Relaxed structures: Cc Cu2SnS3(010) on Fd-3m Ge(110)

1 cell of Cu2SnS3(010) on 2 of Ge(110), with [001] along [1-1-2]; the film is strained by +4.9% and +4.5% in the plane and −3.6% along its normal. The learned potential PET-MAD placed the film on the substrate, for up to three pairs of terminations. DFT then relaxed up to 6 Å on each side of the interface, with the rest of the substrate held and the rest of the film rigid, and the same atoms of each slab alone.

The interface (16 Cu, 44 Ge, 4 H, 24 S and 8 Sn atoms), relaxed in r2SCAN+rVV10:
96
Lattice="4.0008 5.658 0 -4.0008 5.658 0 0 0 57.6" pbc="T T F"
H 0.011 1.942 7.068
H -1.999 5.136 7.064
H 2.002 5.136 7.064
H 0.011 7.6 7.068
Ge 0.004 2.852 8.31
Ge -1.997 4.229 8.31
Ge 2.004 4.229 8.31
Ge 0.004 8.509 8.31
Ge 0.004 1.418 10.281
Ge -1.997 5.659 10.281
Ge 2.004 5.659 10.281
Ge 0.004 7.076 10.281
Ge 0.002 2.829 12.284
Ge -1.998 4.246 12.283
Ge 2.003 4.246 12.283
Ge 0.002 8.487 12.284
Ge 0 1.414 14.284
Ge -2 5.658 14.284
Ge 2 5.658 14.284
Ge 0 7.073 14.284
Ge 0 2.829 16.285
Ge -2 4.244 16.285
Ge 2 4.244 16.285
Ge 0 8.487 16.285
Ge 0 1.414 18.285
Ge -2 5.658 18.285
Ge 2 5.658 18.285
Ge 0 7.073 18.285
Ge 0 2.829 20.285
Ge -2 4.244 20.285
Ge 2 4.244 20.285
Ge 0 8.487 20.285
Ge 0 1.414 22.286
Ge -2 5.658 22.286
Ge 2 5.658 22.286
Ge 0 7.073 22.286
Ge 0.006 2.824 24.302
Ge -2.001 4.23 24.265
Ge 2 4.248 24.283
Ge -0.007 8.482 24.301
Ge -2.001 5.673 26.236
Ge -0.028 1.396 26.312
Ge 1.998 5.594 26.32
Ge 0.026 7.055 26.309
Ge -2.002 4.198 28.186
Ge 0.108 2.925 28.261
Ge -0.109 8.58 28.26
Ge 2.002 4.49 28.51
Sn -1.991 5.89 30.222
S -0.074 1.743 30.295
Cu 1.99 6.04 30.288
S 0.073 7.416 30.298
S 2.002 4.509 32.02
Cu -0.006 3.3 32.053
Cu 0.005 8.946 32.097
S -2.006 4.521 32.212
S 0.087 1.741 33.834
Sn 1.887 6.07 33.863
S -0.112 7.487 33.895
Cu -1.96 6.064 33.967
S -2.101 4.641 35.797
Cu 0.052 8.863 35.76
Sn -0.105 3.22 35.886
S 2.094 4.562 35.865
S -0.013 7.327 37.511
Cu -2.015 6.096 37.593
S -0.013 1.665 37.735
Cu 1.984 6.096 37.652
S -1.903 4.56 39.379
S 1.896 4.642 39.448
Sn -0.105 8.884 39.362
Cu 0.047 3.205 39.484
S -0.101 1.812 41.323
Cu 2.053 6.034 41.286
Sn -2.105 6.049 41.412
S 0.094 7.391 41.391
S 1.987 4.498 43.038
Cu -0.014 3.267 43.12
Cu -0.016 8.925 43.178
S -2.013 4.494 43.261
S 0.097 1.731 44.905
Sn 1.895 6.055 44.888
Cu -1.954 6.034 45.01
S -0.105 7.471 44.974
S -2.103 4.608 46.805
S 2.083 4.544 46.885
Sn -0.1 3.19 46.952
Cu 0.059 8.824 46.953
S -0.013 7.163 48.595
Cu -2.03 5.97 48.715
S 0.008 1.587 48.777
Cu 2.009 6.037 48.759
Sn 0.066 9.258 49.794
Cu 0.052 3.548 49.946
S 1.984 4.561 50.529
S -1.869 4.556 50.556

The strained slab of Cc Cu2SnS3(010) alone (16 Cu, 24 S and 8 Sn atoms), relaxed in r2SCAN+rVV10:
48
Lattice="4.0008 5.658 0 -4.0008 5.658 0 0 0 33.6" pbc="T T F"
S 0.138 7.392 6.625
S -0.032 1.74 6.669
Cu 2.048 6.37 7.219
Sn -1.937 6.441 7.378
Cu 0.009 3.236 8.415
S 2.005 4.418 8.408
Cu -0.053 8.811 8.44
S -2.02 4.346 8.573
Cu -1.921 5.95 10.247
Sn 1.894 6.021 10.237
S 0.07 1.703 10.302
S -0.104 7.434 10.365
S -2.103 4.639 12.21
Cu 0.051 8.861 12.173
Sn -0.106 3.218 12.299
S 2.093 4.559 12.278
S -0.015 7.325 13.925
Cu -2.016 6.094 14.007
S -0.014 1.663 14.148
Cu 1.983 6.094 14.065
S -1.905 4.558 15.792
Sn -0.107 8.882 15.775
Cu 0.045 3.203 15.897
S 1.894 4.64 15.861
S -0.102 1.81 17.736
Cu 2.051 6.032 17.7
Sn -2.107 6.047 17.825
S 0.092 7.389 17.804
Cu -0.016 3.265 19.533
S 1.986 4.496 19.451
Cu -0.018 8.923 19.591
S -2.014 4.492 19.674
S 0.096 1.729 21.318
Sn 1.894 6.053 21.301
Cu -1.955 6.032 21.423
S -0.106 7.469 21.387
S -2.104 4.606 23.218
S 2.082 4.542 23.298
Sn -0.101 3.188 23.366
Cu 0.057 8.822 23.366
S -0.014 7.161 25.008
Cu -2.031 5.968 25.128
S 0.006 1.585 25.19
Cu 2.007 6.035 25.173
Sn 0.065 9.255 26.207
Cu 0.051 3.546 26.359
S 1.983 4.559 26.942
S -1.871 4.554 26.97

The interface (16 Cu, 44 Ge, 4 H, 24 S and 8 Sn atoms), relaxed in r2SCAN+rVV10:
96
Lattice="4.0008 5.658 0 -4.0008 5.658 0 0 0 60.48" pbc="T T F"
H 0.011 1.942 7.779
H -1.999 5.136 7.775
H 2.002 5.136 7.775
H 0.011 7.6 7.779
Ge 0.004 2.852 9.021
Ge -1.997 4.229 9.021
Ge 2.004 4.229 9.021
Ge 0.004 8.509 9.021
Ge 0.004 1.418 10.992
Ge -1.997 5.659 10.992
Ge 2.004 5.659 10.992
Ge 0.004 7.076 10.992
Ge 0.002 2.829 12.995
Ge -1.998 4.246 12.994
Ge 2.003 4.246 12.994
Ge 0.002 8.487 12.995
Ge 0 1.414 14.995
Ge -2 5.658 14.995
Ge 2 5.658 14.995
Ge 0 7.073 14.995
Ge 0 2.829 16.995
Ge -2 4.244 16.995
Ge 2 4.244 16.995
Ge 0 8.487 16.995
Ge 0 1.414 18.996
Ge -2 5.658 18.996
Ge 2 5.658 18.996
Ge 0 7.073 18.996
Ge 0 2.829 20.996
Ge -2 4.244 20.996
Ge 2 4.244 20.996
Ge 0 8.487 20.996
Ge 0 1.414 22.997
Ge -2 5.658 22.997
Ge 2 5.658 22.997
Ge 0 7.073 22.997
Ge 0.006 2.82 25.02
Ge 2.006 4.241 25.013
Ge -1.984 4.254 25.015
Ge 0.018 8.508 24.954
Ge 0.025 7.015 26.861
Ge -1.99 5.688 27.025
Ge 0.045 1.49 27.076
Ge 2.047 5.657 27.062
Ge 0.014 8.57 28.723
Ge -1.917 4.16 28.931
Ge 1.89 4.117 29.014
Ge -0.069 2.537 29.343
Cu 2.428 6.244 30.378
S 0.414 7.254 30.523
Sn -2.621 3.802 31.6
S 3.272 5.119 32.084
S -0.332 4.747 32.272
Cu 1.657 3.843 32.821
Cu 3.343 6.532 33.917
S 1.514 7.982 33.885
S 1.399 2.049 34.025
Sn -0.496 6.458 33.998
S -0.483 10.598 35.637
Cu 1.544 3.711 35.735
Cu -2.459 3.711 35.793
S -0.455 4.938 35.877
Sn -0.547 0.841 37.503
S -2.346 7.833 37.52
Cu -0.396 6.478 37.625
S 1.453 7.915 37.59
Cu -2.39 3.649 39.428
S -0.543 5.085 39.465
S -0.348 10.663 39.532
Sn 1.453 3.664 39.553
S 1.545 7.771 41.179
Cu -0.458 0.881 41.32
Cu -0.457 6.539 41.261
S -2.455 7.767 41.403
Sn -2.548 3.67 43.03
S -0.345 5.004 43.047
S 3.454 5.086 43.116
Cu 1.605 3.649 43.152
Cu -0.39 0.82 44.954
S 1.457 2.256 44.991
Sn -0.547 6.493 45.08
S 1.652 7.834 45.059
S -0.455 10.6 46.706
Cu -2.459 3.711 46.846
Cu 1.544 3.711 46.788
S -0.455 4.938 46.929
Sn -0.518 0.836 48.564
S 1.422 7.824 48.615
S -2.346 7.867 48.576
Cu -0.48 6.465 48.703
Cu -2.483 3.937 49.938
S -0.492 4.89 50.432
S -0.295 10.739 50.582
Sn 1.641 3.63 50.688
Cu -1.033 6.535 51.651
S -2.069 8.07 52.661

The strained slab of Cc Cu2SnS3(010) alone (16 Cu, 24 S and 8 Sn atoms), relaxed in r2SCAN+rVV10:
48
Lattice="4.0008 5.658 0 -4.0008 5.658 0 0 0 35.84" pbc="T T F"
S 2.02 8.137 6.544
Cu 3.072 6.631 7.581
Sn -2.241 3.708 8.516
S -0.164 5.157 8.626
S -0.362 10.639 8.778
Cu 1.657 4.015 9.286
Cu -0.384 0.881 10.508
S 1.53 2.248 10.6
Sn -0.401 6.586 10.633
S 1.769 7.964 10.631
S -0.343 10.681 12.301
Cu -2.343 3.817 12.416
Cu 1.66 3.817 12.358
S -0.339 5.045 12.499
Sn -0.431 0.948 14.126
S -2.229 7.94 14.143
Cu -0.279 6.585 14.248
S 1.57 8.022 14.212
Cu -2.274 3.755 16.051
S -0.427 5.192 16.087
Sn 1.57 3.77 16.176
S -0.232 10.77 16.155
S 1.661 7.877 17.802
Cu -0.342 0.988 17.942
Cu -0.341 6.646 17.884
S -2.339 7.874 18.026
Sn -2.432 3.777 19.652
S -0.229 5.111 19.669
S 3.57 5.193 19.738
Cu 1.721 3.756 19.774
Cu -0.274 0.926 21.577
S 1.573 2.363 21.613
Sn -0.431 6.599 21.702
S 1.768 7.941 21.681
S -0.339 10.706 23.328
Cu 1.66 3.817 23.41
Cu -2.343 3.817 23.468
S -0.339 5.045 23.552
Sn -0.402 0.942 25.186
S 1.538 7.931 25.238
S -2.23 7.974 25.199
Cu -0.364 6.572 25.326
Cu -2.367 4.044 26.561
S -0.376 4.997 27.055
S -0.179 10.846 27.205
Sn 1.757 3.737 27.311
Cu -0.917 6.642 28.274
S -1.953 8.177 29.283
